Relaxed crystal structures

CaMg8Ag4 (I4/mmm), relaxed in r2SCAN:
{"group": "I4/mmm", "cell": {"a": 9.82, "c": 5.667}, "sites": [["Ca", "2a", 0, 0, 0], ["Mg", "8i", 0.3442, 0, 0], ["Mg", "8j", 0.2824, 0.5, 0], ["Ag", "8f", 0.25, 0.25, 0.25]]}

CaAgI3 (C2/m), relaxed in r2SCAN:
{"group": "C2/m", "cell": {"a": 7.896, "b": 13.672, "c": 7.743, "beta": 110.58}, "sites": [["Ca", "4g", 0, 0.1666, 0], ["Ag", "4i", 0.5668, 0, 0.2067], ["I", "4i", 0.2343, 0, 0.2571], ["I", "8j", 0.2591, 0.3257, 0.2475]]}

CaAgI3 (R-3), relaxed in r2SCAN:
{"group": "R-3", "cell": {"a": 7.75, "c": 21.102}, "sites": [["Ca", "6c", 0, 0, 0.16], ["Ag", "6c", 0, 0, 0.346], ["I", "18f", 0.3181, -0.0009, 0.2523]]}

CaAgI3 (C2/c), relaxed in r2SCAN:
{"group": "C2/c", "cell": {"a": 14.793, "b": 13.758, "c": 7.913, "beta": 100.41}, "sites": [["Ca", "4e", 0, 0.9172, 0.25], ["Ca", "4e", 0, 0.2495, 0.25], ["Ag", "8f", 0.3988, 0.0861, 0.2311], ["I", "8f", 0.1204, 0.083, 0.1231], ["I", "8f", 0.3746, 0.2626, 0.3861], ["I", "8f", 0.3739, 0.093, 0.8735]]}

Ca2AgI5 (C2/m), relaxed in r2SCAN:
{"group": "C2/m", "cell": {"a": 7.867, "b": 22.735, "c": 7.739, "beta": 110.23}, "sites": [["Ca", "4g", 0, 0.1002, 0], ["Ca", "4g", 0, 0.2994, 0], ["Ag", "4i", 0.5666, 0, 0.206], ["I", "4i", 0.2326, 0, 0.2567], ["I", "8j", 0.2494, 0.1997, 0.2412], ["I", "8j", 0.2578, 0.395, 0.2484]]}

Ca3Ag4I10 (C2/m), relaxed in r2SCAN:
{"group": "C2/m", "cell": {"a": 7.948, "b": 23.025, "c": 7.668, "beta": 110.14}, "sites": [["Ca", "4g", 0, 0.0986, 0], ["Ca", "2b", 0, 0.5, 0], ["Ag", "8j", 0.0751, 0.3018, 0.2082], ["I", "4i", 0.2492, 0, 0.2412], ["I", "8j", 0.2436, 0.1945, 0.2585], ["I", "8j", 0.2595, 0.406, 0.2494]]}

Ca3Ag4I10 (P-1), relaxed in r2SCAN:
{"group": "P-1", "cell": {"a": 7.913, "b": 12.128, "c": 8.617, "alpha": 59.36, "beta": 89.3, "gamma": 70.7}, "sites": [["Ca", "2i", 0.8986, 0.1991, -0.0013], ["Ca", "1d", 0.5, 0, 0], ["Ag", "2i", 0.7465, 0.5241, 0.2063], ["Ag", "2i", 0.3444, 0.3212, 0.1977], ["I", "2i", 0.2153, 0.904, 0.2403], ["I", "2i", 0.0119, 0.2892, 0.25], ["I", "2i", 0.4053, 0.508, 0.2601], ["I", "2i", 0.8223, 0.712, 0.2566], ["I", "2i", 0.627, 0.0895, 0.2489]]}

Ca3Ag4I10 (P-1), relaxed in r2SCAN:
{"group": "P-1", "cell": {"a": 7.929, "b": 11.642, "c": 15.988, "alpha": 81.62, "beta": 76.08, "gamma": 70.31}, "sites": [["Ag", "2i", 0.1491, 0.1651, 0.4124], ["Ag", "2i", 0.1868, 0.6484, 0.0883], ["Ag", "2i", 0.2243, 0.5445, 0.9307], ["Ag", "2i", 0.2404, 0.0317, 0.5688], ["Ca", "1a", 0, 0, 0], ["Ca", "1g", 0, 0.5, 0.5], ["Ca", "2i", 0.3894, 0.7031, 0.5221], ["Ca", "2i", 0.4052, 0.208, 0.9765], ["I", "2i", 0.0726, 0.7463, 0.4145], ["I", "2i", 0.1142, 0.8493, 0.6717], ["I", "2i", 0.1329, 0.4105, 0.1022], ["I", "2i", 0.1568, 0.1755, 0.8587], ["I", "2i", 0.2743, 0.0125, 0.1093], ["I", "2i", 0.2941, 0.4657, 0.6098], ["I", "2i", 0.3104, 0.7713, 0.9161], ["I", "2i", 0.318, 0.3498, 0.3614], ["I", "2i", 0.4426, 0.9322, 0.3974], ["I", "2i", 0.4756, 0.6152, 0.1711]]}

CaAgI3 (R-3), relaxed in r2SCAN:
{"group": "R-3", "cell": {"a": 7.866, "c": 21.848}, "sites": [["Ca", "6c", 0, 0, 0.3344], ["Ag", "6c", 0, 0, 0.0678], ["I", "18f", 0.352, 0.0026, 0.0838]]}

Ca3Ag4I10 (P-1), relaxed in r2SCAN:
{"group": "P-1", "cell": {"a": 7.894, "b": 12.056, "c": 8.527, "alpha": 66.54, "beta": 63.24, "gamma": 70.91}, "sites": [["Ca", "2i", 0.6981, 0.6009, 0.0022], ["Ca", "1d", 0.5, 0, 0], ["Ag", "2i", 0.8085, 0.1633, 0.2044], ["Ag", "2i", 0.0132, 0.7546, 0.2011], ["I", "2i", 0.0797, 0.9493, 0.2494], ["I", "2i", 0.8737, 0.3606, 0.2483], ["I", "2i", 0.2811, 0.5387, 0.2498], ["I", "2i", 0.6411, 0.7501, 0.2574], ["I", "2i", 0.4426, 0.1488, 0.2572]]}

CaAgI3 (C2/m), relaxed in r2SCAN:
{"group": "C2/m", "cell": {"a": 22.482, "b": 4.598, "c": 18.43, "beta": 121.24}, "sites": [["Ag", "4i", 0.0017, 0, 0.0796], ["Ag", "4i", 0.0655, 0, 0.5792], ["Ca", "4i", 0.3265, 0, 0.4769], ["Ca", "4i", 0.3465, 0, 0.0236], ["I", "4i", 0.0627, 0, 0.418], ["I", "4i", 0.132, 0, 0.0818], ["I", "4i", 0.1863, 0, 0.8861], ["I", "4i", 0.2836, 0, 0.6149], ["I", "4i", 0.3585, 0, 0.3332], ["I", "4i", 0.4993, 0, 0.8318]]}
